Relaxed structures: C2/m As2Te3(100) on Fm-3m BaO(100)

2 cells of As2Te3(100) on 5 of BaO(100), with [010] along [011]; the film is strained by −2.7% and −3.0% in the plane and +2.5% along its normal. The learned potential PET-MAD placed the film on the substrate, for up to three pairs of terminations. DFT then relaxed up to 6 Å on each side of the interface, with the rest of the substrate held and the rest of the film rigid, and the same atoms of each slab alone.

The interface (32 As, 35 Ba, 35 O and 48 Te atoms), relaxed in r2SCAN+rVV10:
150
Lattice="3.9007 0 0 0 19.5034 0 0 0 61.44" pbc="T T F"
Ba 3.9 -0.001 6.561
Ba 3.9 3.899 6.561
Ba 3.9 7.8 6.561
Ba 3.9 11.701 6.561
Ba 3.9 15.601 6.561
O 1.946 1.942 6.699
O 1.946 5.843 6.699
O 1.946 9.743 6.699
O 1.946 13.644 6.699
O 1.946 17.545 6.699
O 3.893 0.004 9.232
O 3.893 3.905 9.232
O 3.893 7.806 9.232
O 3.893 11.706 9.232
O 3.893 15.607 9.232
Ba 1.953 1.954 9.291
Ba 1.953 5.855 9.291
Ba 1.953 9.755 9.291
Ba 1.953 13.656 9.291
Ba 1.953 17.557 9.291
Ba 0 0 12.071
O 1.95 1.95 12.071
Ba 0 3.901 12.071
O 1.95 5.851 12.071
Ba 0 7.801 12.071
O 1.95 9.752 12.071
Ba 0 11.702 12.071
O 1.95 13.652 12.071
Ba 0 15.603 12.071
O 1.95 17.553 12.071
O 0 0 14.829
Ba 1.95 1.95 14.829
O 0 3.901 14.829
Ba 1.95 5.851 14.829
O 0 7.801 14.829
Ba 1.95 9.752 14.829
O 0 11.702 14.829
Ba 1.95 13.652 14.829
O 0 15.603 14.829
Ba 1.95 17.553 14.829
Ba 0 0 17.587
O 1.95 1.95 17.587
Ba 0 3.901 17.587
O 1.95 5.851 17.587
Ba 0 7.801 17.587
O 1.95 9.752 17.587
Ba 0 11.702 17.587
O 1.95 13.652 17.587
Ba 0 15.603 17.587
O 1.95 17.553 17.587
Ba 1.95 1.978 20.332
Ba 1.949 17.542 20.342
O 3.9 0.002 20.391
O 0.002 3.913 20.433
Ba 1.951 5.822 20.375
Ba 1.95 9.737 20.43
Ba 1.95 13.696 20.365
O 0 15.592 20.437
O 0.001 7.826 20.503
O 0 11.676 20.499
O 1.952 1.978 22.887
O 1.955 5.804 22.944
O 1.95 13.651 22.943
O 1.951 17.52 22.902
Ba 3.89 0.028 23.016
O 1.972 9.643 23.145
Ba 3.895 11.892 23.132
Ba 0.007 3.838 23.177
Ba 0 7.608 23.188
Ba 0.004 15.69 23.193
Te 1.924 9.885 25.477
Te 1.919 19.281 26.066
As 3.872 11.082 27.096
As 3.869 1.286 27.217
Te 3.86 6.332 27.209
Te 3.865 16.06 27.318
As 1.909 8.126 28.24
As 1.915 17.712 28.488
Te 1.913 3.316 28.736
Te 1.911 13.106 28.761
Te 3.86 9.851 29.426
Te 3.865 0.057 29.544
As 3.863 5.211 29.709
As 3.867 14.879 29.846
Te 1.912 6.943 30.713
Te 1.911 16.569 30.996
As 1.913 2.185 31.121
As 1.914 11.929 31.113
Te 3.863 3.648 32.308
Te 3.863 13.4 32.308
Te 3.856 9.239 33.327
Te 3.856 18.991 33.327
As 1.906 0.873 34.573
As 1.906 10.625 34.573
Te 1.909 5.887 34.759
Te 1.909 15.639 34.759
As 3.862 7.569 35.847
As 3.862 17.32 35.847
Te 3.85 2.885 36.197
Te 3.85 12.636 36.197
Te 1.913 9.406 36.924
Te 1.913 19.158 36.924
As 1.904 4.731 37.261
As 1.904 14.483 37.261
Te 3.856 6.417 38.352
Te 3.856 16.169 38.352
As 3.863 1.68 38.545
As 3.863 11.432 38.545
Te 1.913 3.072 39.792
Te 1.913 12.824 39.792
Te 1.906 8.663 40.81
Te 1.906 18.415 40.81
As 3.856 0.297 42.056
As 3.856 10.049 42.056
Te 3.859 5.311 42.243
Te 3.859 15.063 42.243
As 1.912 6.993 43.33
As 1.912 16.744 43.33
Te 1.9 2.309 43.681
Te 1.9 12.06 43.681
Te 3.863 8.83 44.408
Te 3.863 18.582 44.408
As 3.854 4.155 44.745
As 3.854 13.907 44.745
Te 1.906 5.841 45.835
Te 1.906 15.593 45.835
As 1.913 1.104 46.029
As 1.913 10.856 46.029
Te 3.863 2.497 47.276
Te 3.863 12.248 47.276
Te 3.856 8.087 48.294
Te 3.856 17.839 48.294
As 1.906 9.473 49.54
As 1.906 19.225 49.54
Te 1.9 4.722 49.754
Te 1.9 14.474 49.754
As 3.852 6.435 50.846
As 3.852 16.187 50.846
Te 3.852 1.776 51.281
Te 3.852 11.527 51.281
Te 1.902 8.273 51.879
Te 1.902 18.025 51.879
As 1.897 3.654 52.28
As 1.897 13.406 52.28
Te 3.85 5.374 53.369
Te 3.85 15.126 53.369
As 3.859 0.633 53.65
As 3.859 10.385 53.65
Te 1.905 2.066 54.848
Te 1.905 11.817 54.848

The strained slab of C2/m As2Te3(100) alone (32 As and 48 Te atoms), relaxed in r2SCAN+rVV10:
80
Lattice="3.9007 0 0 0 19.5034 0 0 0 43.2" pbc="T T F"
Te 1.907 9.564 7.109
Te 1.906 19.316 7.109
As 3.856 1.246 8.29
As 3.857 10.997 8.291
Te 3.859 6.279 8.562
Te 3.859 16.03 8.562
As 1.908 7.989 9.643
As 1.908 17.74 9.643
Te 1.909 3.342 10.05
Te 1.909 13.094 10.052
Te 3.859 0.096 10.658
Te 3.859 9.848 10.659
As 3.859 5.183 11.069
As 3.86 14.935 11.069
Te 1.909 6.902 12.15
Te 1.909 16.654 12.15
As 1.912 2.164 12.402
As 1.912 11.915 12.403
Te 3.863 3.609 13.603
Te 3.863 13.361 13.603
Te 3.856 9.199 14.622
Te 3.856 18.951 14.622
As 1.906 0.834 15.868
As 1.906 10.585 15.868
Te 1.909 5.847 16.054
Te 1.909 15.599 16.054
As 3.862 7.529 17.142
As 3.862 17.281 17.142
Te 3.85 2.845 17.492
Te 3.85 12.597 17.492
Te 1.913 9.366 18.219
Te 1.913 19.118 18.219
As 1.904 4.692 18.556
As 1.904 14.443 18.556
Te 3.856 6.378 19.646
Te 3.856 16.13 19.646
As 3.863 1.641 19.84
As 3.863 11.392 19.84
Te 1.913 3.033 21.087
Te 1.913 12.785 21.087
Te 1.906 8.623 22.105
Te 1.906 18.375 22.105
As 3.856 0.258 23.351
As 3.856 10.009 23.351
Te 3.859 5.271 23.538
Te 3.859 15.023 23.538
As 1.912 6.953 24.625
As 1.912 16.705 24.625
Te 1.9 2.269 24.976
Te 1.9 12.021 24.976
Te 3.863 8.79 25.703
Te 3.863 18.542 25.703
As 3.854 4.116 26.04
As 3.854 13.867 26.04
Te 1.906 5.802 27.13
Te 1.906 15.553 27.13
As 1.913 1.065 27.324
As 1.913 10.816 27.324
Te 3.863 2.457 28.57
Te 3.863 12.209 28.57
Te 3.856 8.047 29.589
Te 3.856 17.799 29.589
As 1.906 9.434 30.835
As 1.906 19.185 30.835
Te 1.9 4.683 31.049
Te 1.9 14.434 31.049
As 3.852 6.396 32.141
As 3.852 16.148 32.141
Te 3.852 1.736 32.576
Te 3.852 11.488 32.576
Te 1.902 8.234 33.174
Te 1.902 17.985 33.174
As 1.897 3.614 33.575
As 1.897 13.366 33.575
Te 3.85 5.334 34.664
Te 3.85 15.086 34.664
As 3.859 0.594 34.945
As 3.859 10.345 34.945
Te 1.905 2.026 36.143
Te 1.905 11.778 36.143
